Relaxed structures from a DFT study of these cases:
- HfI4 adsorbed on a full inhibitor layer of 3-hexyne (bound by hexyne → C6H9* + ½ H2; 3.4 per nm²) on bare W(110)
- HfI4 adsorbed on a full inhibitor layer of 3-hexyne (bound by hexyne → C6H9* + ½ H2; 3.4 per nm²), less one molecule per cell, on bare W(110)
- the reaction HfI4 → HfI3* + I* at a full inhibitor layer of 3-hexyne (bound by hexyne → C6H9* + ½ H2; 3.4 per nm²), less one molecule per cell, on bare W(110)

They can include metastable forms and reference structures, such as a clean host or a free molecule. Learned potentials proposed many of the starting structures, and made any amorphous part.

A slab (C30H45HfI4W84), relaxed in r2SCAN+rVV10 with the first 42 atoms held:
164
Lattice="12.9382 0 0 -5.9863 11.47 0 0 0 30" pbc="T T F"
W 3.862 0.273 6
W 11.586 0.819 6
W 6.373 1.365 6
W 1.159 1.912 6
W 8.883 2.458 6
W 3.669 3.004 6
W -1.545 3.55 6
W 6.179 4.096 6
W 0.965 4.643 6
W 8.69 5.189 6
W 3.476 5.735 6
W -1.738 6.281 6
W 5.986 6.827 6
W 0.772 7.374 6
W 8.497 7.92 6
W 3.283 8.466 6
W -1.931 9.012 6
W 5.793 9.558 6
W 0.579 10.104 6
W -4.635 10.651 6
W 3.09 11.197 6
W 0 0 8.235
W 7.724 0.546 8.235
W 2.51 1.092 8.235
W 10.235 1.639 8.235
W 5.021 2.185 8.235
W -0.193 2.731 8.235
W 7.531 3.277 8.235
W 2.317 3.823 8.235
W 10.042 4.37 8.235
W 4.828 4.916 8.235
W -0.386 5.462 8.235
W 7.338 6.008 8.235
W 2.124 6.554 8.235
W -3.09 7.101 8.235
W 4.635 7.647 8.235
W -0.579 8.193 8.235
W 7.145 8.739 8.235
W 1.931 9.285 8.235
W -3.283 9.832 8.235
W 4.441 10.378 8.235
W -0.772 10.924 8.235
W 8.518 7.916 10.443
W -4.637 10.645 10.433
W 3.851 0.291 10.476
W 11.562 0.8 10.495
W 6.364 1.361 10.469
W 1.156 1.917 10.484
W 8.882 2.434 10.46
W 3.672 3.026 10.453
W -1.541 3.554 10.475
W 6.173 4.084 10.482
W 0.973 4.653 10.492
W 8.688 5.172 10.462
W 3.473 5.739 10.463
W -1.734 6.293 10.453
W 5.991 6.823 10.481
W 0.776 7.373 10.473
W 3.302 8.473 10.512
W -1.924 9.025 10.485
W 5.81 9.562 10.463
W 0.578 10.099 10.479
W 3.07 11.185 10.484
W 2.52 1.097 12.615
W 10.037 4.367 12.596
W 7.36 6.004 12.643
W -3.098 7.064 12.63
W 7.126 8.737 12.619
W -3.307 9.839 12.635
W 0.057 0.039 12.702
W 7.733 0.527 12.665
W 10.201 1.679 12.661
W 4.982 2.184 12.73
W -0.204 2.736 12.68
W 7.543 3.279 12.655
W 2.331 3.826 12.677
W 4.84 4.944 12.665
W -0.419 5.445 12.672
W 2.161 6.578 12.74
W 4.656 7.657 12.683
W -0.585 8.179 12.667
W -0.768 10.971 12.742
W 1.881 9.273 12.761
W 4.461 10.387 12.766
C -1.615 9.544 14.099
C 5.84 3.54 14.158
C 0.596 3.992 14.225
C 6.639 4.715 14.227
C 1.225 5.266 14.158
C -2.385 8.358 14.178
C 6.229 10.152 14.152
C 2.836 10.58 14.222
C 9.39 0.419 14.251
C 5.551 8.905 14.251
C -0.914 10.483 14.937
C 6.806 11.225 14.931
C 5.147 2.548 14.951
C 1.777 6.318 14.98
H 2.955 8.668 15.098
C 2.327 9.549 15.074
H 3.369 3.705 15.224
H 1.049 7.084 15.233
H 0.043 10.086 15.214
H -3.238 6.753 15.313
H -4.187 10.393 15.329
H 12.058 0.415 15.383
H 5.79 1.811 15.421
H 10.497 1.879 15.382
H -0.201 2.36 15.369
H 7.543 6.269 15.398
H 8.079 2.511 15.506
C 7.261 5.216 15.531
H 4.647 7.446 15.529
C -2.79 7.738 15.508
C 9.722 1.117 15.563
C 0.241 3.347 15.559
H 8.217 4.691 15.639
C 5.406 8.228 15.603
H 3.539 0.31 15.675
C 3.947 2.955 15.767
H -1.592 4.463 15.831
H 3.67 5.626 15.775
H 6.345 7.697 15.778
C -4.936 11.023 15.813
H 1.518 0.514 16.044
H 3.281 2.116 15.962
H -0.818 7.03 15.987
H -3.589 8.346 15.951
H 1.171 3.148 16.105
C 2.724 6.042 16.119
C -1.63 11.179 16.054
C 8.532 1.811 16.212
H 10.162 0.392 16.255
C -0.705 4.181 16.409
C 1.694 9.768 16.433
H 7.764 1.098 16.51
C -1.631 7.568 16.477
H 1.157 10.708 16.532
H 5.025 0.365 16.616
H 4.355 9.858 16.573
H 4.218 3.388 16.739
H -0.218 5.096 16.744
H 5.471 5.523 16.737
H 2.934 6.965 16.666
H 1.008 8.958 16.694
C 6.45 5.049 16.808
H 2.3 5.331 16.841
H -1.248 8.531 16.812
C 5.133 9.133 16.795
H -2.055 10.465 16.774
H -5.193 10.551 16.773
H 6.301 3.992 17.031
H 8.848 2.367 17.098
H 6.027 9.683 17.077
H 2.476 9.77 17.202
H -1.027 3.622 17.291
H -1.937 6.994 17.355
H 6.984 5.502 17.647
H 4.819 8.543 17.661
I 11.642 0.753 19.038
I 2.968 1.463 19.208
I -4.482 8.804 19.291
Hf -4.972 11.327 20.026
I -5.094 11.423 22.681

A slab (C30H45HfI4W84), relaxed in r2SCAN+rVV10 with the first 42 atoms held:
164
Lattice="12.9382 0 0 -5.9863 11.47 0 0 0 30" pbc="T T F"
W 3.862 0.273 6
W 11.586 0.819 6
W 6.373 1.365 6
W 1.159 1.912 6
W 8.883 2.458 6
W 3.669 3.004 6
W -1.545 3.55 6
W 6.179 4.096 6
W 0.965 4.643 6
W 8.69 5.189 6
W 3.476 5.735 6
W -1.738 6.281 6
W 5.986 6.827 6
W 0.772 7.374 6
W 8.497 7.92 6
W 3.283 8.466 6
W -1.931 9.012 6
W 5.793 9.558 6
W 0.579 10.104 6
W -4.635 10.651 6
W 3.09 11.197 6
W 0 0 8.235
W 7.724 0.546 8.235
W 2.51 1.092 8.235
W 10.235 1.639 8.235
W 5.021 2.185 8.235
W -0.193 2.731 8.235
W 7.531 3.277 8.235
W 2.317 3.823 8.235
W 10.042 4.37 8.235
W 4.828 4.916 8.235
W -0.386 5.462 8.235
W 7.338 6.008 8.235
W 2.124 6.554 8.235
W -3.09 7.101 8.235
W 4.635 7.647 8.235
W -0.579 8.193 8.235
W 7.145 8.739 8.235
W 1.931 9.285 8.235
W -3.283 9.832 8.235
W 4.441 10.378 8.235
W -0.772 10.924 8.235
W 8.517 7.917 10.448
W -4.635 10.643 10.436
W 3.85 0.291 10.475
W 11.564 0.801 10.496
W 6.365 1.362 10.47
W 1.155 1.915 10.484
W 8.883 2.437 10.462
W 3.671 3.026 10.45
W -1.541 3.555 10.476
W 6.173 4.085 10.482
W 0.972 4.652 10.492
W 8.688 5.174 10.466
W 3.473 5.739 10.461
W -1.736 6.294 10.457
W 5.991 6.824 10.483
W 0.775 7.371 10.469
W 3.304 8.471 10.512
W -1.924 9.026 10.487
W 5.813 9.561 10.463
W 0.577 10.098 10.479
W 3.071 11.187 10.481
W 2.518 1.096 12.613
W 10.036 4.37 12.602
W 7.358 6.004 12.648
W -3.099 7.07 12.64
W 7.128 8.738 12.632
W -3.302 9.84 12.645
W 0.052 0.038 12.699
W 7.733 0.534 12.663
W 10.196 1.682 12.659
W 4.983 2.183 12.722
W -0.207 2.738 12.683
W 7.544 3.282 12.66
W 2.328 3.824 12.671
W 4.839 4.941 12.662
W -0.42 5.446 12.676
W 2.161 6.58 12.734
W 4.659 7.657 12.686
W -0.584 8.179 12.665
W 1.873 9.278 12.74
W -0.762 10.975 12.745
W 4.461 10.387 12.758
C -1.588 9.548 14.105
C 5.834 3.533 14.156
C 0.602 3.997 14.22
C 6.619 4.718 14.233
C 1.237 5.268 14.158
C -2.37 8.367 14.187
C 6.244 10.148 14.16
C 2.855 10.562 14.212
C 9.385 0.415 14.25
C 5.526 8.918 14.258
C 5.151 2.527 14.939
C 6.789 11.247 14.927
C 1.804 6.314 14.977
H 2.828 8.613 15.01
C -0.868 10.468 14.95
C 2.325 9.569 15.075
H 3.362 3.661 15.242
H 0.097 10.06 15.202
H -0.183 2.33 15.309
H 1.079 7.074 15.258
H 12.021 0.411 15.38
H 5.803 1.792 15.398
H -3.327 6.857 15.381
H -4.211 10.416 15.371
H 10.542 1.782 15.454
H 8.219 2.619 15.528
C 0.263 3.309 15.534
H 7.311 6.326 15.471
H 5.029 7.241 15.477
C -2.747 7.777 15.537
C 9.715 1.069 15.586
H 8.213 4.847 15.623
C 7.192 5.24 15.552
C 5.269 8.299 15.619
H 3.71 5.598 15.71
H 3.555 0.21 15.787
H 1.585 0.653 15.792
C 3.946 2.897 15.76
C -4.909 11.156 15.768
H 3.289 2.044 15.92
H -1.573 4.389 15.91
H -0.857 6.817 15.865
H -3.422 8.478 16.043
H 1.203 3.084 16.051
C 2.781 6.023 16.087
H 4.375 8.757 16.05
C -1.555 11.13 16.109
C 8.552 1.83 16.207
H 7.379 8.247 16.154
H 10.078 0.296 16.272
H 7.698 1.181 16.401
C -0.666 4.091 16.447
C -1.54 7.473 16.407
C 1.8 9.813 16.469
H 5.091 0.353 16.634
H 3.024 6.937 16.632
C 6.411 8.444 16.617
H 1.252 10.745 16.587
H 4.211 3.295 16.748
H -1.003 8.386 16.664
C 6.443 4.899 16.833
H -0.18 4.994 16.817
H 2.368 5.312 16.817
H 5.43 5.3 16.836
H 1.158 8.996 16.806
H -1.888 10.387 16.847
H -5.121 10.886 16.814
H 6.381 3.818 16.968
H 6.438 9.453 17.022
H 8.856 2.291 17.151
H 2.65 9.854 17.167
H -0.955 3.482 17.308
H -1.836 6.97 17.331
H 6.277 7.753 17.452
H 6.975 5.318 17.69
I 2.226 2.096 19.036
I 11.313 0.087 19.088
I -3.876 9.199 19.36
Hf 0.885 0.011 20
I 0.807 0.208 22.652

A slab (C30H45W84), relaxed in r2SCAN+rVV10 with the first 42 atoms held:
159
Lattice="12.9382 0 0 -5.9863 11.47 0 0 0 25" pbc="T T F"
W 3.862 0.273 6
W 11.586 0.819 6
W 6.373 1.365 6
W 1.159 1.912 6
W 8.883 2.458 6
W 3.669 3.004 6
W -1.545 3.55 6
W 6.179 4.096 6
W 0.965 4.643 6
W 8.69 5.189 6
W 3.476 5.735 6
W -1.738 6.281 6
W 5.986 6.827 6
W 0.772 7.374 6
W 8.497 7.92 6
W 3.283 8.466 6
W -1.931 9.012 6
W 5.793 9.558 6
W 0.579 10.104 6
W -4.635 10.651 6
W 3.09 11.197 6
W 0 0 8.235
W 7.724 0.546 8.235
W 2.51 1.092 8.235
W 10.235 1.639 8.235
W 5.021 2.185 8.235
W -0.193 2.731 8.235
W 7.531 3.277 8.235
W 2.317 3.823 8.235
W 10.042 4.37 8.235
W 4.828 4.916 8.235
W -0.386 5.462 8.235
W 7.338 6.008 8.235
W 2.124 6.554 8.235
W -3.09 7.101 8.235
W 4.635 7.647 8.235
W -0.579 8.193 8.235
W 7.145 8.739 8.235
W 1.931 9.285 8.235
W -3.283 9.832 8.235
W 4.441 10.378 8.235
W -0.772 10.924 8.235
W 8.517 7.916 10.448
W -4.635 10.643 10.434
W 3.85 0.293 10.475
W 11.563 0.801 10.496
W 6.364 1.362 10.471
W 1.154 1.916 10.483
W 8.882 2.437 10.463
W 3.672 3.026 10.452
W -1.542 3.554 10.475
W 6.173 4.084 10.483
W 0.972 4.652 10.49
W 8.688 5.173 10.466
W 3.474 5.739 10.461
W -1.736 6.293 10.456
W 5.991 6.824 10.483
W 0.775 7.372 10.469
W 3.305 8.472 10.512
W -1.925 9.026 10.486
W 5.813 9.561 10.462
W 0.577 10.099 10.478
W 3.072 11.188 10.482
W 2.518 1.097 12.613
W 10.035 4.368 12.602
W 7.358 6.003 12.647
W -3.099 7.069 12.637
W 7.127 8.736 12.631
W -3.302 9.842 12.642
W 0.053 0.037 12.696
W 7.735 0.535 12.666
W 10.197 1.68 12.661
W 4.981 2.186 12.729
W -0.208 2.738 12.681
W 7.542 3.282 12.665
W 2.329 3.824 12.672
W 4.838 4.942 12.664
W -0.42 5.446 12.674
W 2.16 6.581 12.731
W 4.659 7.657 12.686
W -0.583 8.18 12.663
W 1.873 9.279 12.74
W -0.762 10.977 12.743
W 4.463 10.386 12.76
C -1.593 9.55 14.098
C 5.83 3.538 14.165
C 0.604 3.996 14.22
C 6.615 4.722 14.237
C 1.236 5.269 14.156
C -2.37 8.366 14.181
C 6.248 10.146 14.16
C 2.853 10.564 14.212
C 9.395 0.412 14.258
C 5.53 8.916 14.264
C 5.148 2.531 14.949
C -0.865 10.465 14.944
C 6.801 11.245 14.923
C 1.803 6.317 14.972
H 2.827 8.611 15.001
C 2.319 9.565 15.068
H 0.097 10.049 15.193
H -0.177 2.335 15.322
H 3.362 3.665 15.272
H 1.077 7.076 15.254
H 12.035 0.41 15.378
H 5.803 1.796 15.403
H -3.322 6.855 15.38
H -4.202 10.41 15.356
H 10.542 1.779 15.467
H 8.212 2.603 15.513
C 0.26 3.319 15.539
H 7.298 6.345 15.465
H 5.077 7.237 15.497
C -2.746 7.779 15.533
C 9.717 1.065 15.599
H 8.209 4.871 15.625
C 7.186 5.258 15.552
C 5.269 8.306 15.63
H 3.712 5.607 15.701
H 3.568 0.212 15.784
H 1.604 0.644 15.771
C 3.944 2.895 15.78
C -4.894 11.149 15.764
H 3.285 2.042 15.929
H -1.584 4.399 15.877
H -0.855 6.823 15.864
H -3.424 8.478 16.035
H 4.342 8.728 16.026
H 1.196 3.11 16.07
C 2.784 6.032 16.08
C -1.546 11.128 16.105
C 8.546 1.827 16.206
H 7.36 8.352 16.246
H 10.075 0.295 16.294
H 7.696 1.174 16.403
C -0.685 4.109 16.431
C -1.536 7.484 16.401
C 1.793 9.801 16.463
H 5.105 0.349 16.626
H 3.028 6.95 16.618
H -0.997 8.399 16.644
H 1.244 10.733 16.583
C 6.366 8.512 16.668
H 4.212 3.278 16.773
C 6.44 4.916 16.834
H -0.206 5.016 16.797
H 2.375 5.326 16.815
H 5.424 5.312 16.836
H 1.148 8.983 16.793
H -1.88 10.387 16.844
H -5.096 10.887 16.81
H 6.383 3.836 16.972
H 8.84 2.303 17.145
H 6.335 9.524 17.067
H 2.64 9.838 17.163
H -0.988 3.51 17.294
H -1.828 6.993 17.332
H 6.229 7.817 17.499
H 6.969 5.341 17.69

A slab (C30H45HfI4W84), relaxed in r2SCAN+rVV10 with the first 42 atoms held:
164
Lattice="12.9382 0 0 -5.9863 11.47 0 0 0 30" pbc="T T F"
W 3.862 0.273 6
W 11.586 0.819 6
W 6.373 1.365 6
W 1.159 1.912 6
W 8.883 2.458 6
W 3.669 3.004 6
W -1.545 3.55 6
W 6.179 4.096 6
W 0.965 4.643 6
W 8.69 5.189 6
W 3.476 5.735 6
W -1.738 6.281 6
W 5.986 6.827 6
W 0.772 7.374 6
W 8.497 7.92 6
W 3.283 8.466 6
W -1.931 9.012 6
W 5.793 9.558 6
W 0.579 10.104 6
W -4.635 10.651 6
W 3.09 11.197 6
W 0 0 8.235
W 7.724 0.546 8.235
W 2.51 1.092 8.235
W 10.235 1.639 8.235
W 5.021 2.185 8.235
W -0.193 2.731 8.235
W 7.531 3.277 8.235
W 2.317 3.823 8.235
W 10.042 4.37 8.235
W 4.828 4.916 8.235
W -0.386 5.462 8.235
W 7.338 6.008 8.235
W 2.124 6.554 8.235
W -3.09 7.101 8.235
W 4.635 7.647 8.235
W -0.579 8.193 8.235
W 7.145 8.739 8.235
W 1.931 9.285 8.235
W -3.283 9.832 8.235
W 4.441 10.378 8.235
W -0.772 10.924 8.235
W 8.89 2.435 10.444
W -1.74 6.3 10.437
W 8.517 7.921 10.443
W 3.851 0.286 10.483
W 11.564 0.799 10.486
W 6.355 1.364 10.485
W 1.152 1.918 10.498
W 3.667 3 10.49
W -1.545 3.559 10.462
W 6.167 4.089 10.484
W 0.975 4.648 10.481
W 8.688 5.178 10.465
W 3.473 5.716 10.481
W 5.992 6.818 10.481
W 0.78 7.374 10.455
W 3.3 8.464 10.511
W -1.927 9.034 10.483
W 5.813 9.558 10.452
W 0.574 10.1 10.479
W -4.63 10.663 10.464
W 3.065 11.184 10.469
W 10.211 1.679 12.64
W -0.233 2.739 12.648
W 7.565 3.274 12.634
W 10.04 4.371 12.59
W -0.415 5.48 12.613
W 7.345 6.011 12.649
W -3.102 7.084 12.624
W -0.585 8.179 12.643
W 7.12 8.736 12.602
W 0.069 0.024 12.718
W 7.752 0.521 12.656
W 2.519 1.095 12.729
W 5.002 2.191 12.71
W 2.317 3.835 12.702
W 4.838 4.922 12.697
W 4.644 7.63 12.664
W 1.88 9.253 12.748
W -3.29 9.835 12.658
W 4.451 10.388 12.73
W 2.156 6.567 12.751
W -0.763 10.974 12.751
C 1.2 5.239 14.142
C -1.561 9.521 14.112
C 6.101 10.164 14.11
C 9.413 0.404 14.222
C 0.371 4.075 14.218
C 6.623 4.699 14.223
C -2.335 8.335 14.202
C 5.514 8.873 14.202
C 2.851 10.567 14.186
C 6.165 3.339 14.269
H 7.785 6.354 14.913
C 1.857 6.216 14.982
C -0.79 10.4 14.956
C 6.83 11.069 14.957
H 6.007 1.429 15.13
H 10.581 3.782 15.086
H 3.008 8.673 15.127
C 2.393 9.562 15.086
H 0.199 9.988 15.074
C 5.792 2.481 15.288
C 7.439 5.377 15.331
H 1.219 7.016 15.35
H 12.261 0.404 15.425
H 10.721 1.658 15.373
H 8.37 4.811 15.434
H -3.131 6.747 15.407
H 4.851 7.253 15.426
C 9.856 1.005 15.548
I 2.477 1.907 15.549
H 3.678 5.188 15.525
C 5.465 8.151 15.539
C -0.243 3.69 15.57
H -1.668 5.317 15.618
C -2.637 7.714 15.56
H 7.975 9.354 15.585
H -0.28 2.603 15.668
H 8.459 2.646 15.67
H 6.479 7.769 15.654
C -1.643 4.247 15.784
H -4.13 10.836 15.847
H -0.622 7.003 15.901
C -5.148 10.391 15.873
C 2.869 5.752 16.001
H -3.367 8.336 16.09
H 10.217 0.196 16.189
C 8.802 1.814 16.287
C -1.317 10.905 16.277
H 4.827 0.494 16.446
H 0.411 4.044 16.375
C -1.414 7.521 16.445
C 1.811 9.9 16.438
H -2.389 10.691 16.358
H 1.229 10.817 16.44
H 7.933 1.21 16.538
H 3.302 6.6 16.536
C 5.438 2.906 16.668
H 4.93 3.868 16.707
C 6.893 5.66 16.737
H 5.07 9.983 16.665
H -1.989 4.037 16.801
H 2.418 5.098 16.76
H 5.825 5.864 16.756
H -1.017 8.474 16.782
C 5.084 8.904 16.817
H 1.185 9.093 16.831
H 7.383 10.322 16.904
H -0.846 10.377 17.11
H 4.821 2.182 17.191
H 9.222 2.211 17.215
H 7.411 6.524 17.163
H 4.102 8.611 17.184
H 2.625 10.051 17.157
H 6.36 2.987 17.257
H -1.666 6.932 17.329
H 7.087 4.817 17.396
H 5.801 8.692 17.613
Hf 1.821 0.438 17.835
I 12.268 1.174 18.542
I -3.689 9.482 19.015
I 3.212 1.951 19.575

A slab (C24H36HfI4W84), relaxed in r2SCAN+rVV10 with the first 42 atoms held:
149
Lattice="12.9382 0 0 -5.9863 11.47 0 0 0 30" pbc="T T F"
W 3.862 0.273 6
W 11.586 0.819 6
W 6.373 1.365 6
W 1.159 1.912 6
W 8.883 2.458 6
W 3.669 3.004 6
W -1.545 3.55 6
W 6.179 4.096 6
W 0.965 4.643 6
W 8.69 5.189 6
W 3.476 5.735 6
W -1.738 6.281 6
W 5.986 6.827 6
W 0.772 7.374 6
W 8.497 7.92 6
W 3.283 8.466 6
W -1.931 9.012 6
W 5.793 9.558 6
W 0.579 10.104 6
W -4.635 10.651 6
W 3.09 11.197 6
W 0 0 8.235
W 7.724 0.546 8.235
W 2.51 1.092 8.235
W 10.235 1.639 8.235
W 5.021 2.185 8.235
W -0.193 2.731 8.235
W 7.531 3.277 8.235
W 2.317 3.823 8.235
W 10.042 4.37 8.235
W 4.828 4.916 8.235
W -0.386 5.462 8.235
W 7.338 6.008 8.235
W 2.124 6.554 8.235
W -3.09 7.101 8.235
W 4.635 7.647 8.235
W -0.579 8.193 8.235
W 7.145 8.739 8.235
W 1.931 9.285 8.235
W -3.283 9.832 8.235
W 4.441 10.378 8.235
W -0.772 10.924 8.235
W 6.371 1.379 10.442
W -1.745 6.281 10.446
W 8.507 7.902 10.448
W 3.865 0.29 10.472
W 11.567 0.798 10.491
W 1.161 1.912 10.487
W 8.889 2.438 10.458
W 3.67 3.026 10.453
W -1.539 3.553 10.474
W 6.175 4.091 10.487
W 0.972 4.656 10.493
W 8.687 5.176 10.478
W 3.472 5.74 10.47
W 5.989 6.823 10.496
W 0.762 7.38 10.49
W 3.303 8.47 10.509
W -1.932 9.012 10.468
W 5.808 9.559 10.476
W 0.57 10.118 10.459
W -4.628 10.633 10.46
W 3.077 11.186 10.477
W 7.716 0.525 12.623
W 2.52 1.085 12.632
W 10.027 4.375 12.609
W -3.093 7.076 12.626
W -0.587 8.209 12.623
W 7.141 8.736 12.638
W -3.283 9.849 12.59
W -0.771 10.905 12.615
W 0.051 0.041 12.722
W 10.207 1.672 12.661
W 5.004 2.147 12.693
W -0.206 2.737 12.67
W 7.542 3.275 12.657
W 2.324 3.814 12.678
W 4.838 4.922 12.68
W -0.423 5.465 12.662
W 7.355 5.987 12.683
W 4.661 7.658 12.704
W 1.873 9.27 12.747
W 2.169 6.576 12.76
W 4.451 10.376 12.775
C 9.388 0.404 14.229
C 5.803 3.479 14.165
C 0.583 3.991 14.212
C 6.61 4.654 14.245
C 1.207 5.266 14.154
C 6.243 10.145 14.165
C 2.686 10.645 14.179
C 5.524 8.922 14.278
C 5.189 2.396 14.922
C 6.877 11.188 14.945
C 1.79 6.279 15
C 2.034 9.613 14.955
H 10.445 1.906 15.346
H 3.268 3.302 15.282
H 1.079 7.041 15.315
H -4.14 10.255 15.281
H 12.166 0.395 15.432
H 5.894 1.703 15.377
H -0.183 2.351 15.371
H 7.47 6.218 15.445
H 2.689 8.844 15.353
H 0.247 10.728 15.447
C 9.73 1.09 15.543
C 0.214 3.359 15.548
H 7.991 2.363 15.598
C 7.204 5.158 15.56
H 4.682 7.433 15.569
I -2.521 7.503 15.609
C 5.371 8.278 15.65
H 8.167 4.647 15.684
H 3.635 5.394 15.685
C 3.95 2.596 15.76
H -1.718 4.298 15.772
C -4.857 10.897 15.803
H 3.419 1.647 15.871
H 6.345 7.838 15.89
C 0.873 9.928 15.86
H 0.233 9.051 15.996
H 1.65 0.352 16.066
H 1.135 3.211 16.125
C 2.757 5.9 16.09
H 10.249 0.376 16.189
C 8.522 1.673 16.26
C -0.79 4.179 16.342
H 7.824 0.892 16.562
H -0.399 5.177 16.553
H 3.087 6.784 16.641
H 4.01 9.688 16.614
H 5.397 5.456 16.738
H -5.126 10.396 16.745
H 4.172 2.974 16.768
C 6.365 4.961 16.813
H 2.296 5.225 16.824
C 4.958 9.186 16.805
H 1.205 10.24 16.86
H 6.19 3.9 16.993
H 5.714 9.948 16.994
H 8.831 2.224 17.151
H -1.026 3.697 17.293
H 6.89 5.372 17.677
H 4.849 8.593 17.716
Hf -2.353 8.432 18.112
I -1.851 11.05 18.199
I -0.331 7.117 19.26
I 8.265 7.924 19.334

A slab (C24H36HfI4W84), relaxed in r2SCAN+rVV10 with the first 42 atoms held:
149
Lattice="12.9382 0 0 -5.9863 11.47 0 0 0 30" pbc="T T F"
W 3.862 0.273 6
W 11.586 0.819 6
W 6.373 1.365 6
W 1.159 1.912 6
W 8.883 2.458 6
W 3.669 3.004 6
W -1.545 3.55 6
W 6.179 4.096 6
W 0.965 4.643 6
W 8.69 5.189 6
W 3.476 5.735 6
W -1.738 6.281 6
W 5.986 6.827 6
W 0.772 7.374 6
W 8.497 7.92 6
W 3.283 8.466 6
W -1.931 9.012 6
W 5.793 9.558 6
W 0.579 10.104 6
W -4.635 10.651 6
W 3.09 11.197 6
W 0 0 8.235
W 7.724 0.546 8.235
W 2.51 1.092 8.235
W 10.235 1.639 8.235
W 5.021 2.185 8.235
W -0.193 2.731 8.235
W 7.531 3.277 8.235
W 2.317 3.823 8.235
W 10.042 4.37 8.235
W 4.828 4.916 8.235
W -0.386 5.462 8.235
W 7.338 6.008 8.235
W 2.124 6.554 8.235
W -3.09 7.101 8.235
W 4.635 7.647 8.235
W -0.579 8.193 8.235
W 7.145 8.739 8.235
W 1.931 9.285 8.235
W -3.283 9.832 8.235
W 4.441 10.378 8.235
W -0.772 10.924 8.235
W 6.372 1.38 10.444
W 8.508 7.901 10.448
W 3.866 0.289 10.472
W 11.564 0.801 10.49
W 1.161 1.912 10.486
W 8.888 2.441 10.462
W 3.669 3.023 10.452
W -1.54 3.553 10.478
W 6.174 4.091 10.488
W 0.969 4.655 10.494
W 8.687 5.177 10.481
W 3.468 5.74 10.466
W -1.744 6.28 10.451
W 5.987 6.823 10.495
W 0.761 7.38 10.489
W 3.304 8.47 10.508
W -1.932 9.011 10.469
W 5.807 9.559 10.476
W 0.57 10.119 10.458
W -4.627 10.633 10.459
W 3.078 11.188 10.479
W 7.721 0.53 12.629
W 2.522 1.085 12.636
W 10.028 4.373 12.614
W -3.091 7.077 12.634
W -0.581 8.205 12.621
W 7.14 8.731 12.635
W -3.281 9.847 12.588
W -0.767 10.902 12.615
W 0.06 0.038 12.708
W 10.204 1.669 12.67
W 4.995 2.142 12.695
W -0.209 2.736 12.672
W 7.542 3.279 12.666
W 2.323 3.808 12.673
W 4.828 4.923 12.666
W -0.416 5.464 12.67
W 7.353 5.991 12.683
W 4.661 7.664 12.708
W 1.88 9.269 12.739
W 2.173 6.573 12.762
W 4.453 10.381 12.778
C 5.825 3.464 14.144
C 9.393 0.386 14.249
C 0.593 3.989 14.211
C 6.547 4.692 14.222
C 1.229 5.258 14.161
C 6.259 10.155 14.155
C 2.657 10.646 14.187
C 5.527 8.938 14.279
C 5.226 2.395 14.927
C 1.988 9.604 14.943
C 6.956 11.165 14.922
C 1.833 6.261 15.005
H -4.141 10.079 15.224
H 5.947 1.692 15.339
H -0.251 2.355 15.316
H 1.129 7.022 15.337
H 12.303 0.412 15.429
H 10.093 2.076 15.371
H 3.306 3.261 15.382
H 7.466 6.242 15.387
H 2.639 8.851 15.378
H 0.177 10.714 15.364
C 0.219 3.325 15.528
C 9.765 1.045 15.569
C 6.943 5.29 15.561
I -2.572 7.363 15.632
H 4.682 7.489 15.612
H 3.713 5.407 15.672
C 5.362 8.343 15.669
C -4.771 10.81 15.744
H 8.707 4.069 15.811
H -1.653 4.344 15.847
H 0.103 9.006 15.805
C 0.761 9.88 15.775
H 1.83 0.222 15.944
C 4.064 2.636 15.857
H 6.336 7.926 15.946
H 10.633 0.526 15.98
H 3.595 1.685 16.123
H 1.143 3.088 16.069
H 6.032 5.545 16.115
C 2.816 5.875 16.083
H 7.712 1.376 16.184
C -0.716 4.163 16.383
C 7.827 4.372 16.388
H 4.003 9.827 16.509
C 8.659 1.048 16.614
H -0.273 5.133 16.616
H 7.281 3.472 16.67
H 3.116 6.754 16.658
H -5.044 10.375 16.719
H 4.373 3.129 16.791
H 2.372 5.168 16.796
C 4.918 9.3 16.772
H 1.007 10.13 16.815
H 8.515 0.049 17.022
H 5.69 10.041 16.982
H -0.949 3.656 17.323
H 8.163 4.872 17.299
H 8.913 1.719 17.436
H 4.735 8.743 17.694
Hf -2.662 8.238 18.156
I -1.95 10.806 18.32
I 7.808 7.833 19.098
I -0.889 6.774 19.514
